Relaxed surfaces of NaAgGa2O4 (P21)

Miller indices refer to the conventional cell with roughly a = 7.2 Å, b = 5.4 Å, c = 5.5 Å, beta = 90.2°. A slab's termination, or an adsorbate's site, needn't be the most stable one. Unless it was free, the lattice is the bulk crystal's, which may come from another functional.

A (10-1) slab (12 Ag, 24 Ga, 12 Na and 48 O atoms), relaxed in r2SCAN with the first 34 atoms held:
96
Lattice="9.1268 0 0 0 10.6895 0 0 0 27.9639" pbc="T T F"
Na 7.874 0.033 11.791
Na 7.874 5.378 11.791
O 7.875 3.071 12.17
O 7.875 8.415 12.17
Ga 0.545 2.664 12.332
Ga 0.545 8.009 12.332
O 0.724 0.843 12.568
O 0.724 6.188 12.568
O 4.986 3.468 12.903
Ga 4.752 5.303 12.866
O 4.986 8.813 12.903
Ga 4.752 10.647 12.866
O 6.322 0.796 13.344
O 6.322 6.14 13.344
Ga 6.556 2.63 13.381
Ga 6.556 7.975 13.381
O 1.456 3.516 13.679
O 1.456 8.861 13.679
Ga 1.636 5.337 13.915
Ga 1.636 10.682 13.915
O 3.432 0.398 14.077
O 3.432 5.743 14.077
Na 3.434 2.706 14.456
Na 3.434 8.05 14.456
Ag 7.756 0.104 15.074
O 6.986 3.145 15.102
Ag 7.756 5.449 15.074
O 6.986 8.49 15.102
O 0.849 0.473 15.526
O 0.849 5.817 15.526
Ag 0.079 2.777 15.554
Ag 0.079 8.121 15.554
Na 4.401 0.033 16.173
Na 4.401 5.378 16.173
Na 2.382 5.463 7.331
O 2.322 8.22 7.757
O 2.346 3.258 7.915
O 4.375 0.831 8.131
O 4.375 6.175 8.139
Ga 3.876 2.491 8.41
Ga 3.923 7.89 8.412
O 8.453 3.403 8.459
O 8.476 8.779 8.471
O 0.69 6.114 8.723
O 0.76 0.817 8.848
Ga 8.345 5.134 8.792
Ga 8.424 10.519 8.782
Ga 0.933 2.64 8.921
Ga 0.928 7.96 8.893
O 5.094 3.493 9.268
O 5.123 8.857 9.275
Ga 5.149 5.297 9.536
Ga 5.175 10.674 9.513
O 6.99 0.389 9.698
O 6.955 5.746 9.719
Na 6.972 2.628 10.079
Na 6.999 8.005 10.075
Ag 2.101 0.059 10.714
O 1.319 3.13 10.68
O 1.331 8.41 10.656
Ag 2.072 5.405 10.772
O 4.36 0.466 11.104
O 4.335 5.815 11.107
Ag 3.524 2.731 11.277
Ag 3.523 8.106 11.286
O 4.409 3.031 16.53
O 4.419 8.445 16.543
Ga 6.21 2.647 16.744
Ga 6.216 8.029 16.756
O 6.459 0.829 16.939
O 6.388 6.2 16.897
Ga 1.285 10.634 17.222
O 1.533 3.479 17.272
Ga 1.288 5.328 17.295
O 1.486 8.802 17.281
O 2.862 0.749 17.659
Ga 3.078 2.586 17.749
O 2.859 6.173 17.658
Ga 3.082 7.988 17.758
O 7.144 3.512 18.026
O 7.244 8.888 17.992
Ga 7.419 0.013 18.312
Ga 7.242 5.334 18.301
O 9.029 5.752 18.403
O 0.078 0.476 18.493
Na 9.09 2.798 18.852
Na 9.091 7.944 18.856
O 3.387 8.559 19.516
O 3.389 2.785 19.571
Na 2.416 0.189 19.838
Ag 5.153 1.683 19.849
Ag 4.774 4.338 19.811
Ag 4.855 7.051 19.848
Ag 5.118 9.699 19.806
O 6.372 5.67 19.904
O 6.712 0.344 19.99

A (20-1) slab (8 Ag, 16 Ga, 8 Na and 32 O atoms), relaxed in r2SCAN:
64
Lattice="5.3447 0 0 0 13.3399 0 0 0 25.5213" pbc="T T F"
O 1.876 5.099 7.357
Ag 2.266 7.108 7.415
O 1.98 9.188 7.453
Na 0.075 2.744 7.58
Ag 5.094 6.085 7.868
O 2.125 12.671 7.925
O 2.224 2.371 8.164
Ga 0.48 9.232 8.332
Ga 0.409 12.546 8.293
O 4.719 0.646 8.463
Ga 2.878 0.806 8.74
Ga 2.533 4.105 8.726
Na 2.955 10.672 8.81
O 5.171 10.917 8.758
O 4.364 4.194 9.036
O 4.673 8.075 9.059
O 1.69 4.498 10.338
O 2.419 0.597 10.534
Ga 5.218 4.518 10.635
Ag 0.088 1.251 10.77
Ga 5.192 7.768 10.834
O 1.633 8.194 10.856
Na 0.018 10.929 11.086
O 2.33 11.038 11.12
O 4.797 6.108 11.485
Ag 2.444 2.652 11.579
Na 2.455 6.155 11.681
O 4.747 3.172 11.834
Ga 2.799 12.67 11.822
O 4.365 9.033 11.878
Ga 2.562 9.372 11.897
O 4.623 12.758 12.124
O 1.95 13.104 13.398
Ga 5.234 3.15 13.624
O 1.693 3.489 13.644
O 2.075 9.35 13.687
Ga 0.126 13.192 13.699
Na 5.127 6.367 13.841
Ag 5.117 9.87 13.942
O 2.124 6.414 14.037
O 5.003 1.483 14.402
Na 2.69 1.593 14.435
O 4.305 4.328 14.666
Ga 2.52 4.754 14.688
Ag 2.76 11.271 14.752
Ga 2.546 8.004 14.886
O 5.091 11.925 14.987
O 4.362 8.024 15.183
O 2.001 4.447 16.462
O 1.692 8.328 16.485
Na 0.282 1.85 16.712
O 2.498 1.605 16.763
Ga 5.205 8.416 16.795
Ga 0.206 11.716 16.781
O 2.047 11.876 17.058
Ga 3.153 3.29 17.189
Ga 3.082 13.316 17.228
O 4.896 10.151 17.357
O 4.797 13.19 17.596
Ag 2.422 6.436 17.653
Na 2.748 9.777 17.941
O 4.652 3.334 18.068
Ag 4.939 5.413 18.106
O 4.548 7.422 18.165

A (10-1) slab (6 Ag, 12 Ga, 6 Na and 24 O atoms), relaxed in r2SCAN with the first 16 atoms held:
48
Lattice="5.3447 0 0 0 9.1268 0 0 0 27.3451" pbc="T T F"
Na 5.311 7.874 11.791
O 2.274 7.875 12.17
Ga 2.68 0.545 12.332
O 4.501 0.724 12.568
Ga 0.042 4.752 12.866
O 1.877 4.986 12.903
O 4.549 6.322 13.344
Ga 2.714 6.556 13.381
O 1.829 1.456 13.679
Ga 0.008 1.636 13.915
O 4.946 3.432 14.077
Na 2.639 3.434 14.456
O 2.2 6.986 15.102
Ag 5.24 7.756 15.074
O 4.872 0.849 15.526
Ag 2.568 0.079 15.554
Na 5.342 2.458 7.325
O 2.181 2.394 7.843
O 4.481 4.339 8.165
O 1.87 8.506 8.4
O 4.505 0.761 8.561
Ga 2.789 3.917 8.58
Ga 0.136 8.41 8.741
Ga 2.685 0.949 8.878
O 1.782 5.268 9.141
Ga 0.002 5.219 9.521
O 4.877 7.025 9.688
Na 2.651 7.065 10.068
O 2.251 1.306 10.647
Ag 5.309 2.07 10.776
O 4.889 4.369 11.089
Ag 2.634 3.554 11.266
Na 5.315 4.409 16.249
O 2.256 4.406 16.528
Ga 2.669 6.2 16.746
O 4.494 6.393 16.901
Ga 0.004 1.286 17.296
O 1.849 1.485 17.277
O 4.529 2.866 17.629
Ga 2.716 3.048 17.726
O 1.813 7.175 18.019
Ga 5.334 7.317 18.274
O 4.825 9.059 18.387
Na 2.621 9.117 18.917
O 2.343 3.419 19.513
Ag 0.966 4.9 19.76
Ag 3.645 4.978 19.802
O 5.01 6.481 19.913

A (20-3) slab (14 Ag, 28 Ga, 14 Na and 56 O atoms), relaxed in r2SCAN with the first 48 atoms held:
112
Lattice="5.3447 0 0 0 24.3057 0 0 0 26.5067" pbc="T T F"
Na 2.639 13.385 10.831
O 2.2 16.995 10.827
Ga 2.68 1.183 10.908
O 4.549 7.048 10.862
Ga 2.714 7.285 10.856
Ag 2.568 19.26 10.871
O 4.501 1.402 11.108
O 2.274 23.693 11.073
O 1.829 2.322 12.068
O 4.946 4.338 12.104
Ga 0.008 2.542 12.268
Ag 5.24 8.77 12.306
O 4.872 11.035 12.35
Na 5.311 14.646 12.346
Ga 0.042 20.746 12.32
O 1.877 20.983 12.314
Na 2.639 4.407 12.476
O 2.2 8.018 12.472
Ag 2.568 10.283 12.516
O 4.549 22.376 12.507
Ga 2.714 22.613 12.501
Ga 2.68 16.511 12.553
O 2.274 14.715 12.718
O 4.501 16.731 12.753
O 1.829 17.651 13.714
O 4.946 19.666 13.749
Ga 0.008 17.87 13.914
O 4.872 2.058 13.995
Na 5.311 5.668 13.991
Ga 0.042 11.768 13.965
O 1.877 12.005 13.96
Ag 5.24 24.098 13.951
Ga 2.714 13.636 14.147
Na 2.639 19.736 14.121
O 2.2 23.346 14.117
Ag 2.568 1.306 14.161
Ga 2.68 7.534 14.199
O 4.549 13.399 14.153
O 2.274 5.738 14.363
O 4.501 7.753 14.399
O 1.829 8.673 15.359
O 4.946 10.689 15.394
Ga 0.042 2.791 15.611
O 1.877 3.028 15.605
Ga 0.008 8.893 15.559
Ag 5.24 15.121 15.596
O 4.872 17.386 15.64
Na 5.311 20.997 15.636
Na 0.002 17.482 7.36
O 2.19 17.529 7.875
O 4.512 19.423 7.891
Ga 2.777 19.23 8.188
O 1.769 20.558 8.734
O 4.493 16.011 8.937
O 4.797 22.447 8.873
Na 2.579 22.891 8.889
Ag 0.982 3.113 8.954
Ag 3.65 3.206 8.974
O 5.033 4.758 8.971
Na 0 8.054 8.996
O 1.869 14.657 9.023
Ga 5.262 20.775 8.993
O 2.343 1.576 9.109
Ga 2.666 16.315 9.158
Ga 0.127 14.577 9.316
O 4.531 10.384 9.436
O 2.198 8.445 9.472
Ga 2.805 10.071 9.755
O 1.813 11.452 10.303
O 4.899 13.325 10.461
Ga 0.008 11.507 10.617
Ga 0.063 5.381 10.666
O 1.864 5.711 10.74
Ag 5.254 17.787 10.686
O 4.893 19.957 10.699
Na 5.291 23.669 10.652
O 4.548 4.439 15.74
Na 2.671 10.711 15.665
Ga 2.715 4.647 15.804
O 2.195 14.298 15.808
Ag 2.572 16.688 15.842
Ga 2.659 22.882 15.856
O 2.23 21.06 15.989
O 4.482 23.065 16.034
O 4.875 1.701 16.979
O 1.803 24.03 16.977
Na 0.094 12.054 17.225
Ga 5.327 24.239 17.192
Ga 0.014 18.224 17.257
O 1.849 18.337 17.287
Na 2.648 1.757 17.436
Ag 0.204 5.597 17.376
O 4.792 8.682 17.355
O 4.497 19.77 17.354
Ga 2.682 20.027 17.438
O 2.33 5.367 17.471
Ga 2.734 13.868 17.53
Ag 3.322 7.142 17.57
O 2.36 12.017 17.69
O 4.542 13.962 17.811
Ga 0.172 15.379 18.318
O 4.867 16.994 18.601
Ga 0.333 9.379 18.736
O 1.889 15.028 18.666
Ga 3.022 10.803 18.837
O 4.978 23.753 18.962
Na 2.675 17.33 19.144
O 2.311 20.6 19.148
Ag 0.928 22.143 19.12
Ag 3.605 22.244 19.142
O 2.048 9.345 19.179
O 4.754 10.843 19.256

A (001) slab (4 Ag, 8 Ga, 4 Na and 16 O atoms), relaxed in r2SCAN with the first 16 atoms held:
32
Lattice="5.3447 0 0 0 7.1527 0 0 0 24.6349" pbc="T T F"
O 4.872 4.826 10.138
Ga 2.714 0.809 10.537
Ag 2.568 4.235 10.631
O 4.549 0.602 10.651
Ag 5.24 2.795 11.141
O 1.877 6.428 11.121
Ga 0.042 6.22 11.235
O 2.2 2.203 11.634
O 4.946 5.919 13.001
Na 2.639 6.152 13.299
Ga 2.68 2.568 13.39
O 4.501 2.855 13.467
O 1.829 4.113 13.896
Ga 0.008 4.4 13.973
Na 5.311 0.816 14.064
O 2.274 1.049 14.362
O 4.89 6.171 7.437
Na 2.632 6.334 7.412
O 4.523 3.015 7.913
O 1.795 4.338 8.189
Ga 2.798 2.882 8.294
Ga 5.288 4.679 8.279
Na 5.298 0.934 8.4
O 2.26 1.224 8.774
O 4.83 4.759 15.749
Ga 2.727 0.861 16.167
O 4.581 0.588 16.266
Ga 0.19 6.254 16.426
Ag 2.56 4.178 16.603
O 1.947 6.365 16.624
Ag 0.088 2.741 16.847
O 2.254 2.192 17.262

A (10-1) slab (12 Ag, 24 Ga, 12 Na and 48 O atoms), relaxed in r2SCAN:
96
Lattice="5.3447 0 0 0 18.2537 0 0 0 28.4433" pbc="T T F"
O 2.236 14.064 7.378
Ag 0.857 15.607 7.501
Ag 3.527 15.719 7.556
O 4.922 17.243 7.88
Na 5.248 11.576 8.186
Na 5.272 1.948 8.495
O 2.055 11.444 8.786
Ga 2.548 13.224 8.978
O 2.112 2.24 9.14
O 4.522 4.143 9.333
O 4.343 13.185 9.392
O 1.855 8.464 9.45
Ga 2.797 3.792 9.639
O 4.467 9.831 9.619
Ga 5.264 17.346 9.68
Ga 0.132 8.39 9.811
Ga 2.634 10.112 9.834
O 1.716 17.572 9.953
O 4.432 0.686 10.217
Ga 2.602 0.825 10.274
O 1.843 5.125 10.345
O 1.687 14.016 10.416
Ga 0.032 5.142 10.613
Ga 5.212 14.216 10.607
O 4.925 6.957 10.751
O 4.778 15.995 10.844
Na 2.668 7.065 11.061
Na 2.521 15.938 11.238
O 2.175 10.345 11.627
Ag 5.278 11.272 11.592
Ag 5.216 2.047 11.893
O 2.198 1.443 12.011
O 4.908 4.39 12.239
Ag 2.503 12.675 12.185
O 4.772 13.411 12.248
Ag 2.667 3.557 12.38
Na 5.336 7.84 12.931
Na 5.248 16.992 12.908
O 2.293 7.859 13.234
Ga 2.682 9.69 13.279
O 2.222 17.037 13.32
O 4.509 9.862 13.472
Ga 2.656 0.539 13.584
O 4.485 0.728 13.82
Ga 5.316 13.884 13.939
Ga 0.071 4.742 13.984
O 1.905 4.988 13.994
O 1.805 14.124 13.973
O 4.577 6.319 14.45
Ga 2.743 6.566 14.459
O 4.478 15.437 14.47
Ga 2.644 15.677 14.504
O 1.812 10.58 14.623
Ga 5.328 10.768 14.859
O 1.836 1.446 14.971
O 4.894 12.525 15.123
Ga 0.01 1.618 15.164
O 4.965 3.449 15.209
Na 2.663 3.468 15.512
Na 2.575 12.569 15.535
Ag 5.339 7.751 16.064
O 2.235 6.918 16.205
O 2.099 16.15 16.195
Ag 5.176 16.886 16.259
O 4.871 9.864 16.432
Ag 2.543 9.261 16.55
O 4.847 0.962 16.817
Ag 2.605 0.036 16.851
Na 5.193 13.623 17.205
Na 5.34 4.243 17.382
O 2.106 13.567 17.599
O 2.253 4.35 17.692
Ga 2.704 6.165 17.83
Ga 2.54 15.345 17.836
O 4.359 15.546 18.028
O 4.516 6.183 18.098
Ga 5.274 10.483 18.169
O 1.76 10.621 18.226
O 4.389 11.989 18.49
Ga 5.306 1.196 18.609
Ga 2.804 2.917 18.632
O 1.795 1.476 18.824
Ga 0.125 7.516 18.804
Ga 2.592 12.215 18.764
O 4.527 2.844 18.993
O 1.849 7.164 19.11
O 1.671 16.376 19.052
O 4.785 9.068 19.303
Ga 5.221 16.338 19.465
O 4.728 18.118 19.657
Na 2.6 9.359 19.948
Na 2.576 17.985 20.257
O 2.249 12.318 20.563
Ag 0.854 13.843 20.887
Ag 3.53 13.954 20.942
O 4.908 15.498 21.066
